Relaxed surfaces of Ca3Se2As2Sn2 (P-3m1)

Miller indices refer to the conventional cell with roughly a = 4.2 Å, c = 15.7 Å. A slab's termination, or an adsorbate's site, needn't be the most stable one. Unless it was free, the lattice is the bulk crystal's, which may come from another functional.

A (01-12) slab (8 As, 12 Ca, 8 Se and 8 Sn atoms), relaxed in r2SCAN+rVV10:
36
Lattice="4.1641 0 0 0 17.0989 0 0 0 27.9637" pbc="T T F"
Sn 0 9.135 7.796
As 2.082 10.904 8.087
Ca 0 13.026 8.529
Se 2.082 15.052 8.721
Ca 0 17.073 9.194
Se 2.082 2.024 9.402
Ca 0 4.042 9.866
As 2.082 6.18 10.058
Sn 0 7.835 10.548
Sn 2.082 10.624 10.806
As 0 12.371 11.39
Ca 2.082 14.527 11.654
Se 0 16.553 12.043
Ca 2.082 1.525 12.339
Se 0 3.564 12.722
Ca 2.082 5.628 13.004
As 0 7.814 13.315
Sn 2.082 9.559 13.843
Sn 0 12.103 14.12
As 2.082 13.848 14.649
Ca 0 16.034 14.96
Se 2.082 1 15.242
Ca 0 3.038 15.625
Se 2.082 5.109 15.921
Ca 0 7.135 16.31
As 2.082 9.292 16.573
Sn 0 11.038 17.158
Sn 2.082 13.828 17.416
As 0 15.482 17.906
Ca 2.082 0.521 18.098
Se 0 2.539 18.561
Ca 2.082 4.589 18.77
Se 0 6.61 19.243
Ca 2.082 8.636 19.435
As 0 10.758 19.877
Sn 2.082 12.527 20.168

A (0001) slab (2 As, 3 Ca, 2 Se and 2 Sn atoms), relaxed in r2SCAN+rVV10:
9
Lattice="4.1641 0 0 -2.082 3.6062 0 0 0 28.2597" pbc="T T F"
Sn 2.082 1.202 7.466
As 0 0 8.899
Ca 0 2.404 10.718
Se 2.082 1.202 12.42
Ca 0 0 14.13
Se 0 2.404 15.839
Ca 2.082 1.202 17.542
As 0 0 19.36
Sn 0 2.404 20.793

A (01-13) slab (8 As, 12 Ca, 8 Se and 8 Sn atoms), relaxed in r2SCAN+rVV10:
36
Lattice="4.1641 0 0 -2.082 18.9049 0 0 0 24.2016" pbc="T T F"
As 0 4.129 7.577
Sn 2.082 5.877 7.609
Se 2.082 18.857 7.643
Ca 2.082 2.04 7.734
Se 2.082 14.749 7.705
Sn 0 8.792 7.754
As 2.082 10.589 7.767
Ca 0 16.836 7.802
Ca 0 12.752 7.854
Ca 0 4.137 10.53
As 2.082 6.358 10.459
Sn 2.082 10.755 10.496
Ca 0 0.003 10.616
Se 2.082 2.068 10.643
Sn 0 8.094 10.69
Ca 2.082 14.776 10.69
Se 0 16.811 10.696
As 0 12.561 10.808
As 0 8.408 13.394
Se 0 4.157 13.505
Ca 2.082 6.193 13.512
Sn 0 12.875 13.512
Ca 2.082 2.06 13.586
Se 2.082 18.901 13.559
Sn 2.082 10.214 13.705
As 2.082 14.611 13.743
Ca 0 16.832 13.672
Ca 0 8.217 16.348
Ca 0 4.133 16.399
As 2.082 10.38 16.435
Sn 0 12.177 16.447
Ca 0 0.024 16.468
Se 2.082 6.22 16.496
Se 2.082 2.112 16.559
Sn 2.082 15.092 16.593
As 0 16.84 16.625

A (01-17) slab (12 As, 18 Ca, 12 Se and 12 Sn atoms), relaxed in r2SCAN+rVV10 with the first 32 atoms held:
54
Lattice="4.1641 0 0 -2.082 29.6241 0 0 0 30.7055" pbc="T T F"
As 0 8.885 11.837
Ca 0 22.717 12.284
Ca 0 0 12.522
Ca 2.082 6.907 12.76
Sn 0 13.708 13.172
As 2.082 20.739 13.207
Se 0 27.705 13.35
Se 0 4.992 13.581
As 2.082 11.958 13.724
Sn 0 18.989 13.759
Ca 2.082 25.79 14.171
Ca 2.082 3.073 14.409
Ca 0 9.98 14.647
Sn 2.082 16.78 15.059
As 0 23.812 15.094
Se 0 1.154 15.237
Se 2.082 8.065 15.469
As 0 15.031 15.611
Sn 2.082 22.062 15.646
Ca 0 28.863 16.058
Ca 0 6.146 16.296
Ca 2.082 13.053 16.534
Sn 0 19.853 16.946
As 2.082 26.885 16.981
Se 2.082 4.227 17.124
Se 0 11.138 17.356
As 2.082 18.104 17.499
Sn 0 25.135 17.534
Ca 0 2.312 17.946
Ca 2.082 9.219 18.184
Ca 0 16.126 18.422
As 2.082 0.334 18.869
Sn 2.082 4.284 7.606
As 0 2.639 8.164
Ca 2.082 0.731 9.089
Sn 0 7.576 9.363
Se 2.082 28.399 9.793
As 2.082 5.84 9.97
Ca 0 26.557 10.707
Ca 0 3.842 10.874
Sn 2.082 10.645 11.237
Se 2.082 24.572 11.419
Se 2.082 1.912 11.731
Se 0 7.307 18.974
Se 2.082 14.271 19.287
Sn 2.082 28.197 19.468
Ca 2.082 5.377 19.832
Ca 0 12.286 19.999
As 0 3.378 20.735
Se 2.082 10.443 20.913
Sn 2.082 1.643 21.343
Ca 0 8.488 21.617
As 2.082 6.58 22.541
Sn 0 4.935 23.099

A (01-14) slab (8 As, 12 Ca, 8 Se and 8 Sn atoms), relaxed in r2SCAN+rVV10 with the first 14 atoms held:
36
Lattice="4.1641 0 0 0 21.1762 0 0 0 24.9187" pbc="T T F"
Ca 0 4.136 10.575
Se 2.082 2.07 10.855
Ca 0 0 11.139
Se 2.082 19.106 11.424
Ca 0 17.04 11.703
Sn 0 13.054 12.128
As 2.082 14.888 12.064
Sn 2.082 10.578 12.79
As 0 8.744 12.855
Ca 2.082 6.592 13.215
Se 0 4.527 13.495
Ca 2.082 2.456 13.779
Se 0 0.386 14.064
Ca 2.082 19.497 14.344
Sn 2.082 5.487 7.444
As 0 3.741 7.643
Ca 2.082 1.681 8
Se 0 20.746 8.174
Ca 2.082 18.766 8.566
Se 0 16.628 8.728
Ca 2.082 14.684 9.136
As 0 12.453 9.474
Sn 2.082 10.677 9.734
Sn 0 8.039 10.136
As 2.082 6.281 10.249
As 0 17.352 14.67
Sn 2.082 15.594 14.783
Sn 0 12.956 15.185
As 2.082 11.18 15.444
Ca 0 8.949 15.782
Se 2.082 7.005 16.191
Ca 0 4.867 16.352
Se 2.082 2.886 16.744
Ca 0 0.776 16.918
As 2.082 19.892 17.276
Sn 0 18.145 17.474

A (01-16) slab (10 As, 15 Ca, 10 Se and 10 Sn atoms), relaxed in r2SCAN+rVV10 with the first 21 atoms held:
45
Lattice="4.1641 0 0 0 26.6181 0 0 0 28.5828" pbc="T T F"
As 0 8.911 12.138
Ca 0 0 12.191
As 0 17.707 12.244
Sn 2.082 15.923 12.671
Ca 2.082 6.873 12.918
Se 2.082 24.645 12.881
Se 0 4.904 13.602
Ca 0 22.677 13.564
Sn 0 13.627 13.811
As 2.082 11.842 14.238
Ca 2.082 2.931 14.291
As 2.082 20.639 14.345
Sn 0 18.854 14.772
Se 0 0.959 14.981
Ca 0 9.804 15.018
Se 2.082 7.836 15.702
Ca 2.082 25.608 15.665
Sn 2.082 16.558 15.912
As 0 14.774 16.338
Ca 0 5.863 16.392
As 0 23.57 16.445
Sn 2.082 4.637 7.583
As 0 2.955 8.027
Ca 2.082 0.987 8.816
Se 0 25.603 9.378
Sn 0 7.779 9.57
As 2.082 6.012 10.061
Ca 2.082 23.708 10.159
Se 0 21.681 10.739
Ca 0 3.949 10.818
Se 2.082 1.967 11.536
Ca 2.082 19.812 11.524
Sn 2.082 10.7 11.669
Sn 2.082 21.781 16.914
Se 2.082 3.895 17.047
Ca 2.082 12.668 17.059
Ca 0 1.913 17.765
Se 0 10.8 17.844
Ca 2.082 8.772 18.424
As 2.082 26.469 18.521
Sn 0 24.702 19.013
Se 0 6.878 19.205
Ca 2.082 4.876 19.767
As 0 2.908 20.556
Sn 2.082 1.226 21

A (01-15) slab (10 As, 15 Ca, 10 Se and 10 Sn atoms), relaxed in r2SCAN+rVV10 with the first 19 atoms held:
45
Lattice="4.1641 0 0 -2.082 23.7797 0 0 0 28.1939" pbc="T T F"
Ca 0 0 11.746
Sn 2.082 10.696 12.212
Se 0 21.754 12.258
As 0 8.881 12.48
Ca 2.082 19.732 12.766
Ca 2.082 6.782 13.077
As 0 17.633 13.363
Se 0 4.76 13.584
Sn 2.082 15.818 13.631
Ca 2.082 2.734 14.097
Se 0 0.708 14.61
Sn 0 13.431 14.563
As 2.082 11.615 14.831
Ca 0 22.467 15.117
Ca 0 9.516 15.428
As 2.082 20.368 15.714
Se 2.082 7.495 15.935
Sn 0 18.552 15.982
Ca 0 5.469 16.448
Sn 2.082 5.048 7.521
As 0 3.322 7.856
Ca 2.082 1.323 8.466
Se 2.082 23.024 8.852
Ca 0 21.102 9.455
Sn 0 7.972 9.807
Se 2.082 19 9.86
As 2.082 6.185 10.159
Ca 0 17.109 10.468
Ca 0 4.059 10.712
As 2.082 14.942 11.055
Se 2.082 2.015 11.274
Sn 0 13.209 11.472
Sn 2.082 16.04 16.722
Se 2.082 3.454 16.92
As 0 14.306 17.139
Ca 0 1.41 17.482
Ca 2.082 12.139 17.726
As 0 23.063 18.035
Se 0 10.249 18.334
Sn 2.082 21.277 18.386
Ca 2.082 8.147 18.739
Se 0 6.224 19.341
Ca 2.082 4.145 19.728
As 0 2.146 20.338
Sn 2.082 0.421 20.673
